Relaxed structures: amorphous As7Te54Se39

A learned potential made each cell by melting and quenching, and DFT then relaxed it at 0 K.

A cell of the glass, with its volume free (As6Se38Te53), relaxed in r2SCAN+rVV10:
97
Lattice="14.9059 0 0 0 14.9059 0 0 0 14.9059" pbc="T T T"
Te 11.162 1.623 0.507
Te 0.483 8.667 0.691
Te 7.294 7.639 1.139
Se 8.351 9.964 1.29
Te 9.985 5.512 1.354
Se 4.445 13.601 1.413
Te 10.908 9.797 1.499
Te 0.519 3.662 1.555
Se 12.022 3.867 1.603
Te 3.254 9.356 1.672
Se 8.066 3.842 1.922
Te 3.988 5.705 1.913
Te 6.634 0.068 2.019
Te 14.813 11.819 2.185
Se 2.109 1.938 2.469
Te 4.416 3.258 3.208
Te 0.907 5.842 3.225
Se 11.781 14.043 3.212
Se 0.794 13.925 3.41
Te 10.013 0.989 3.461
Te 5.416 10.556 3.533
Te 3.259 13.072 3.642
Te 1.452 9.964 3.702
Te 12.876 7.041 4.02
Te 6.969 4.478 4.179
Se 6.715 14.181 4.409
Se 9.286 11.849 4.484
Te 8.734 7.6 4.627
Te 11.388 3.088 4.711
Se 10.974 8.768 4.713
Se 5.233 7.174 5.08
Se 1.346 3.958 5.345
As 11.166 13.127 5.34
Se 4.322 9.424 5.471
Te 5.016 0.821 5.593
Se 12.951 11.493 5.565
Te 12.678 5.655 6.432
Te 1.016 7.732 6.54
Se 8.652 10.883 6.544
Te 6.905 2.544 6.632
Se 1.915 11.889 6.666
Te 4.257 5.588 6.915
Te 9 6.101 6.937
Se 10.904 2.129 7.081
As 0.306 5.267 7.115
Te 2.03 2.112 7.326
Te 6.708 12.228 7.515
Te 13.46 1.936 7.564
Te 0.394 13.759 7.594
As 12.099 11.395 7.811
Se 12.514 9.048 8.255
As 3.474 11.186 8.416
Se 2.69 7.935 8.512
Te 8.435 14.182 8.576
Se 6.772 1.153 8.932
As 6.103 5.664 8.932
Se 2.751 3.914 8.966
Te 8.894 8.056 8.985
Se 6.31 8.038 9.072
Se 13.903 12.428 9.192
Se 4.032 13.135 9.584
Se 2 9.822 9.804
Se 13.388 2.567 10.027
Se 14.443 6.483 10.077
Te 12.422 4.945 10.247
Se 8.764 4.388 10.699
Te 12.617 9.578 10.757
Te 6.17 11.49 10.806
Se 4.693 5.646 10.932
Se 10.715 11.319 10.888
Te 4.367 3.1 11.031
Se 9.975 1.096 11.172
As 7.866 2.256 11.347
Te 8.6 9.989 11.643
Te 8.815 13.826 11.889
Te 1.065 5.848 12.139
Te 2.629 14.298 12.371
Te 10.627 7.288 12.458
Te 5.349 0.043 12.779
Te 0.969 9.207 12.913
Te 0.013 11.843 12.91
Se 12.513 1.616 13.135
Se 1.529 1.682 13.144
Te 9.278 4.977 13.322
Te 4.359 8.564 13.418
Te 5.218 11.191 13.395
Se 6.635 7.275 13.622
Te 13.932 4.906 13.698
Se 7.855 2.263 13.951
Te 5.267 2.652 13.97
Se 11.527 10.524 14.057
Se 11.987 12.842 14.236
Te 12.582 7.172 14.486
Te 14.507 0.954 14.63
Se 3.181 4.97 14.598
Te 9.611 13.712 14.607
Te 1.709 12.905 14.798

A cell of the glass, with its volume free (As8Se39Te54), relaxed in r2SCAN+rVV10:
101
Lattice="15.0231 0 0 0 15.0231 0 0 0 15.0231" pbc="T T T"
Se 2.711 13.02 0.179
Te 2.742 0.468 0.269
Se 14.468 0.588 0.54
Se 14.292 9.526 0.727
Te 13.182 13.251 0.688
Se 5.252 1.16 0.893
Se 12.202 10.486 1.109
Te 10.587 4.056 1.228
Se 7.967 13.439 1.296
Te 7.299 4.432 1.492
Se 5.349 9.235 1.507
Se 4.786 5.206 1.697
Te 8.552 7.52 1.764
Se 1.805 2.931 2.262
Se 1.893 6.455 2.261
Se 13.765 5.19 2.447
Se 2.419 10.007 2.556
As 0.048 10.673 2.745
Se 9.027 9.864 2.798
As 14.805 0.463 2.91
Te 12.282 3.138 3.188
Te 6.28 10.719 3.19
Te 1.984 13.848 3.155
As 5.415 6.69 3.438
As 0.812 4.778 3.54
Se 13.193 13.8 3.577
Te 11.589 9.372 3.698
Te 9.154 5.992 4.036
Se 14.282 8.778 4.006
Te 6.461 14.664 4.001
Te 10.591 0.321 4.084
Te 3.282 1.957 4.161
Se 3.167 7.191 4.19
Te 3.349 11.204 4.625
Te 8.135 1.717 4.659
Se 6.12 4.838 5.143
Se 6.748 9.136 5.211
Se 10.61 7.582 5.439
Se 7.314 12.946 5.742
Se 1.552 14.509 5.658
Se 13.58 1.354 5.876
Te 3.822 3.933 5.949
Te 4.403 9.087 6.321
Te 10.973 12.056 6.306
Te 14.929 12.715 6.335
As 11.248 1.034 6.563
Te 14.554 6.078 6.609
Te 0.566 8.654 6.666
Te 9.81 3.93 7.055
Te 5.036 0.63 7.188
Te 5.234 12.807 7.246
Te 6.083 6.335 7.616
Te 12.343 10.105 7.611
Te 14.804 2.528 7.8
Se 11.155 14.053 7.927
Se 1.551 11.574 8.025
Te 8.865 6.331 8.104
Te 8.182 10.119 8.329
Se 12.831 6.667 8.366
Te 8.042 2.273 8.694
Se 0.956 0.666 9.012
Se 2.596 5.869 9.17
Te 1.465 8.148 9.417
Se 4.21 1.112 9.501
Te 11.996 2.945 9.559
Te 10.589 9.05 9.613
Se 5.819 7.869 9.841
Te 15.014 11.409 10.056
As 14.236 6.859 10.404
Te 4.33 10.739 10.472
Te 7.731 11.527 10.655
Te 14.137 14.757 10.737
Te 6.335 1.253 11.033
Te 9.515 3.015 10.963
Se 3.623 13.075 11.116
Se 5.557 3.841 11.161
Te 10.016 14.691 11.221
Te 4.165 6.465 11.251
Se 12.981 8.608 11.296
Te 10.477 11.944 11.448
Se 13.508 2.095 11.492
Te 7.443 8.816 12.207
Te 9.971 6.377 12.433
Te 1.279 12.668 12.362
Te 2.446 1.213 12.534
Te 13.244 12.524 12.94
Te 2.907 3.811 13.117
Te 12.486 5.288 13.072
Te 4.495 9.946 13.142
Te 0.782 7.114 13.257
Te 6.939 4.468 13.484
Se 6 6.804 13.595
Te 1.759 9.972 13.61
Se 10.817 8.512 13.659
As 10.16 0.013 13.868
Se 11.587 3.082 14.078
Se 8.18 1.334 14.277
Se 8.751 9.502 14.324
Se 9.19 12.826 14.332
Te 0.478 4.58 14.36
As 6.574 14.584 14.689

A cell of the glass, with its volume free (As6Se38Te52), relaxed in r2SCAN+rVV10:
96
Lattice="14.8924 0 0 0 14.8924 0 0 0 14.8924" pbc="T T T"
Se 8.24 4.035 0.077
Te 0.277 8.736 0.226
Se 4.803 12.477 0.409
Se 6.524 5.601 0.465
Se 10.615 12.162 0.524
Se 4.27 7.932 0.813
Se 7.026 12.723 1.012
Se 4.466 2.606 1.22
Te 13.1 3.241 1.271
Te 14.468 12.133 1.306
Te 1.03 2.752 1.559
Te 10.13 4.779 1.662
Se 7.412 0.097 1.815
Te 12.191 8.202 1.956
Te 5.939 9.477 2.062
As 5.468 4.491 2.367
Te 3.386 6.16 2.407
Te 5.276 0.829 2.888
Te 11.508 14.654 2.863
Te 7.877 7.665 3.096
Se 8.895 2.872 3.249
As 14.508 5.956 3.486
Te 2.277 10.642 3.537
Se 12.149 6.3 3.7
Te 13.012 12.452 3.679
Se 1.258 1.428 3.76
Se 2.944 13.087 3.804
Te 9.524 9.497 4.235
Se 13.442 9.558 4.226
Se 12.408 1.576 4.457
Se 0.397 8.085 4.47
Se 4.166 9.378 4.683
Te 2.008 3.543 5.114
Se 7.58 12.413 5.211
Se 9.208 5.912 5.33
Te 9.996 1.948 5.35
Se 14.558 4.541 5.417
Se 5.676 6.53 5.456
Se 6.813 3.134 5.582
Te 2.012 13.911 6.033
Te 6.357 14.424 6.198
As 7.343 5.269 6.673
Se 8.703 9.401 6.67
Te 10.743 4.4 6.776
Te 11.348 12.416 6.845
Te 2.823 8.72 6.936
Te 3.764 5.674 6.988
Te 4.76 2.779 7.085
Te 12.69 10.015 7.16
As 8.74 11.73 7.232
Se 14.303 1.731 7.448
Te 4.211 13.438 7.684
Te 9.352 0.262 8.243
Te 5.017 9.545 8.495
Se 1.384 1.736 8.789
Te 12.621 2.992 8.912
Te 0.12 7.562 8.897
Te 1.018 4.954 9.011
Te 10.018 7.218 8.982
Se 6.815 3.502 9.553
Se 0.875 10.707 9.587
Se 6.094 7.576 9.721
As 6.651 1.069 9.758
Te 12.636 10.409 10.009
Se 6.863 12.736 10.034
Te 13.72 13.824 10.056
Te 11.206 0.891 10.158
Te 9.866 9.677 10.343
Se 1.321 12.912 10.276
Se 4.21 0.944 10.603
Te 3.273 5.071 10.604
Te 10.558 5.242 10.842
Te 4.627 11.594 11.036
Te 0.31 1.046 11.063
Te 13.608 7.714 11.401
Te 2.319 9.398 11.381
Te 8.011 4.488 11.588
Se 10.002 13.034 11.683
Se 7.696 0.973 11.929
Te 5.283 7.751 12.145
As 7.596 13.435 12.188
Se 14.513 5.653 12.644
Te 2.268 3.59 12.723
Te 4.662 2.189 12.793
Se 6.652 9.808 12.873
Te 4.348 13.631 12.997
Te 10.606 8.289 13.079
Te 13.282 2.673 13.445
Te 1.963 10.608 13.781
Te 10.69 14.18 13.843
Te 13.982 0.058 14.187
Se 1.148 6.499 14.355
Te 8.296 8.977 14.655
Se 11.557 6.486 14.816
Se 1.483 0.758 14.852
Se 12.517 10.898 14.866

A cell of the glass, with its volume free (As8Se39Te54), relaxed in r2SCAN+rVV10:
101
Lattice="14.9644 0 0 0 14.9644 0 0 0 14.9644" pbc="T T T"
Te 9.454 4.726 0.038
Se 12.365 8.292 0.001
Se 9.169 10.575 0.074
Se 11.537 3.389 0.261
Se 3.453 9.494 0.53
Te 8.645 13.232 0.533
Se 13.92 0.657 0.712
Te 8.07 1.3 0.752
Se 3.994 2.599 0.755
Te 0.495 5.896 1.303
Te 14.263 8.384 1.675
Te 2.926 12.013 1.762
Te 4.421 4.947 1.952
Te 5.304 0.859 2.06
Se 10.151 6.735 2.071
As 4.977 8.613 2.109
Se 10.627 13.574 2.188
Se 6.398 10.582 2.342
Se 14.191 4.271 2.815
Se 14.53 12.43 2.832
Te 1.305 1.937 2.908
Se 11.371 10.241 3.028
Te 6.797 4.486 3.068
Te 2.838 14.543 3.312
Te 10.13 2.768 3.631
Se 7.488 7.695 3.925
Te 10.99 5.513 4.014
As 12.437 12.201 4.027
Se 3.535 8.914 4.072
Te 7.019 13.535 4.137
As 7.906 10.067 4.209
Te 9.6 14.617 4.324
Se 13.008 0.356 4.649
Te 12.11 8.644 4.824
Se 14.508 11.376 4.974
Te 0.307 1.319 5.41
Te 3.006 11.766 5.522
Te 5.859 0.642 5.614
Te 14.472 4.474 5.639
Te 0.848 6.944 5.619
Te 6.206 4.14 5.845
Se 3.863 5.436 5.836
Te 8.699 6.639 6.039
As 4.962 8.598 6.056
Se 6.449 10.523 6.126
Te 9 2.557 6.218
Se 10.127 8.802 6.437
Te 12.267 0.644 7.089
Se 2.821 2.19 7.197
Te 11.159 12.052 7.233
Se 14.062 7.76 7.287
Se 3.289 9.843 7.319
Se 3.115 13.666 7.281
Te 11.457 3.323 7.67
As 3.102 4.469 7.889
Te 8.753 12.995 8.134
Te 5.804 0.001 8.29
As 14.339 10.673 8.399
Te 14.331 4.137 8.601
Se 5.355 4.17 8.894
Te 9.608 5.667 8.957
Se 14.81 13.015 9.045
Se 7.658 1.74 9.082
Te 7.603 9.631 9.134
Te 6.439 7.071 9.203
Se 12.066 10.595 9.205
Te 1.273 1.59 9.338
As 2.24 12.65 9.287
Te 14.958 6.908 9.549
Te 9.595 0.147 9.741
Te 3.716 7.541 9.726
Se 0.427 9.62 10.265
Te 13.349 0.869 10.484
Te 11.352 7.247 10.511
Se 2.624 14.616 10.56
Te 4.732 2.922 11.13
Se 12.15 4.924 11.509
Se 8.654 9.461 11.476
Se 4.772 10.891 11.489
Te 2.352 4.055 11.933
Se 10.115 12.811 11.992
Te 13.603 13.441 11.968
Te 8.531 3.875 12.322
Te 3.724 8.542 12.288
Se 12.019 1.964 12.37
Te 7.574 13.094 12.368
Se 0.251 7.05 12.741
Te 13.537 9.021 12.716
Te 7.603 1.287 13.033
Te 5.913 5.134 12.956
Te 9.237 7.115 13.047
Te 6.677 10.485 13.12
As 10.94 10.932 13.454
Se 3.224 5.823 13.574
Te 13.513 5.213 13.708
Te 2.521 0.223 13.996
Te 12.055 14.699 13.954
Se 0.361 1.764 14.233
Se 7.049 7.135 14.438
Te 1.488 12.731 14.439
Se 12.577 12.074 14.793

A cell of the glass, with its volume free (As6Se39Te54), relaxed in r2SCAN+rVV10:
99
Lattice="14.93 0 0 0 14.93 0 0 0 14.93" pbc="T T T"
Te 13.482 14.739 0.121
Te 8.671 12.309 0.251
Te 13.561 2.935 0.363
Se 9.373 3.783 0.358
Te 5.398 7.915 0.683
Se 13.379 12.087 0.732
Se 2.311 10.675 0.803
Te 11.881 8.914 0.857
Se 4.662 5.449 1.216
Te 0.52 6.5 1.188
Se 3.756 12.419 1.381
Te 2.348 14.623 1.362
Te 8.487 7.329 1.775
Te 6.585 14.76 2.34
Te 7.814 3.415 2.375
Se 0.122 12.38 2.419
Te 11.2 1.315 2.499
Se 0.033 2.445 2.542
Se 10.453 13.833 2.497
Te 2.633 5.498 2.707
Se 0.011 8.572 2.716
As 2.283 9.336 2.914
Se 10.661 6.723 3.025
Se 6.616 12.308 3.086
Se 5.524 8.82 3.366
Te 4.403 1.047 3.592
Te 9.642 10.366 3.75
As 6.726 6.839 3.828
Se 14.004 14.058 3.753
Se 9.642 2.611 4
Se 14.055 4.056 4.044
As 11.995 12.718 4.079
Se 1.813 11.086 4.488
As 8.401 12.484 4.713
Te 5.852 2.959 5.17
Te 9.716 5.755 5.339
Se 1.552 1.752 5.519
Se 12.713 2.895 5.569
Te 14.024 7.233 5.657
Se 7.989 7.573 5.738
Te 13.401 9.933 5.934
Se 11.193 13.924 5.998
Te 2.649 14.491 6.158
Te 3.072 4.287 6.263
Se 4.03 6.755 6.263
Te 10.712 9.778 6.283
Te 3.629 10.638 6.291
Se 7.4 11.325 6.604
Te 5.717 13.216 6.867
Te 13.397 13.491 7.352
Te 7.751 0.294 7.452
Te 14.214 2.136 7.568
Te 5.486 2.035 7.748
Te 9.075 3.687 7.738
Se 1.078 4.93 7.878
Te 12.735 6.375 7.995
Se 1.911 10.958 8.157
Se 4.331 7.048 8.559
Te 1.583 13.568 8.629
Te 11.828 1.378 8.912
Te 6.998 5.031 8.927
Te 1.816 7.552 9.038
Se 8.276 7.262 9.051
Te 2.525 3.255 9.526
Se 13.731 8.093 9.651
Te 11.454 9.608 9.679
Te 6.087 10.174 9.718
Te 12.456 12.204 9.67
Se 8.607 14.551 9.657
Te 10.847 3.714 9.978
Te 5.205 12.694 10.327
Se 0.42 2.419 10.712
Te 8.651 10.758 10.694
Se 9.899 7.069 10.805
Te 0.2 10.961 10.967
Se 4.196 1.459 11.175
Te 2.517 9.446 11.219
Te 10.59 14.145 11.913
As 14.698 4.417 12.006
Te 14.006 14.494 12.412
Te 3.213 5.897 12.506
Te 8.833 8.704 12.547
Se 1.666 14.004 12.499
Se 12.497 3.702 12.552
Te 12.801 7.064 12.606
Te 6.091 3.219 12.708
Te 5.709 7.079 12.685
As 2.445 1.335 12.827
Te 4.569 12.363 13.012
Se 1.788 7.903 13.167
Te 13.448 9.673 13.546
Te 9.866 1.275 13.612
Se 10.634 12.1 13.575
Te 7.132 0.926 13.812
Se 7.812 5.008 13.989
Te 6.614 10.783 14.053
Se 0.757 3.975 14.244
Se 3.87 1.137 14.84
Se 11.516 6.58 14.812

A cell of the glass, with its volume free (As8Se39Te54), relaxed in r2SCAN+rVV10:
101
Lattice="14.9174 0 0 0 14.9174 0 0 0 14.9174" pbc="T T T"
Se 13.747 4.816 0.167
Se 11.848 14.665 0.196
As 13.648 1.287 0.313
Te 13.904 8.925 0.354
Se 9.048 4.677 0.501
Se 6.45 1.938 0.641
Te 9.573 8.533 0.817
Te 2.745 3.988 1.086
Se 0.197 13.257 1.42
Te 4.263 1.1 1.773
Te 11.168 10.639 1.872
Te 1.607 10.963 1.984
Te 6.805 4.733 2.065
Se 5.184 12.398 2.121
Te 8.243 0.795 2.153
As 8.964 12.085 2.422
Se 2.699 8.481 2.486
As 5.875 10.186 2.585
Se 4.09 5.397 2.847
As 1.452 14.61 2.901
Te 12.854 3.957 3.351
Te 13.66 8.014 3.503
Te 10.412 5.475 3.558
Se 14.387 0.861 3.737
Te 7.406 6.988 3.676
Se 10.101 13.693 3.768
Se 7.849 10.577 3.995
Te 0.923 6.293 4.159
Te 4.079 9.519 4.425
Te 14.777 10.342 4.407
Te 12.535 12.264 4.358
Te 6.882 1.688 4.456
Se 1.927 13.094 4.742
Te 11.248 1.854 5.082
Te 3.151 3.939 5.173
Te 5.694 13.955 5.194
Se 14.113 4.798 5.415
Se 7.007 5.701 5.878
Te 10.25 9.103 5.929
As 14.397 0.645 6.117
Se 10.41 5.707 6.097
Te 9.025 0.326 6.317
Se 1.798 14.822 6.369
Te 4.537 5.976 6.47
Se 13.248 13.429 6.524
As 7.919 11.784 6.836
Te 5.325 11.448 6.913
Te 1.67 7.998 7.137
Te 11.558 3.503 7.224
Te 12.261 8.106 7.533
Se 8.399 9.504 7.621
Te 5.906 2.408 7.67
Te 2.403 2.681 7.731
Te 5.234 14.623 7.903
Se 10.396 13.62 8.041
Se 8.468 2.131 8.065
Se 13.349 10.294 8.317
Te 1.841 11.953 8.281
Te 0.147 6.076 8.429
Se 8.281 13.055 8.908
Se 6.172 7.357 9.213
Te 7.994 5.537 9.26
Te 2.527 9.487 9.34
Se 2.048 4.627 9.364
Te 13.097 1.793 9.585
Se 13.25 13.685 9.858
Te 11.044 5.517 10.074
Te 0.849 13.394 10.409
Se 5.14 4.13 10.567
Se 13.272 4.183 10.575
As 13.361 10.407 10.731
Te 6.809 10.626 10.726
Te 10.623 10.809 10.717
Se 9.84 8.519 11.116
Te 5.252 0.247 11.196
Te 10.598 1.091 11.225
Te 4.554 12.141 11.224
Te 9.247 3.747 11.325
Se 13.483 8.109 11.324
Se 5.77 8.335 11.391
Se 6.28 2.668 11.956
Se 4.112 5.707 12.046
Te 7.477 13.93 12.445
Te 12.287 13.939 12.585
Te 14.771 0.843 12.841
Te 0.382 5.164 12.985
Se 2.29 9.304 13.201
Se 8.846 0.928 13.322
Te 11.82 8.183 13.341
Te 2.186 2.35 13.375
Te 10.036 11.843 13.423
Te 8.047 6.378 13.748
Se 14.183 11.116 13.877
Te 4.665 9.384 14.168
Se 8.243 10.195 14.207
As 1.613 11.399 14.174
Te 5.083 12.157 14.289
Te 5.386 5.61 14.383
Se 3.312 0.222 14.491
Se 12.175 3.151 14.673
Se 1.818 6.208 14.851
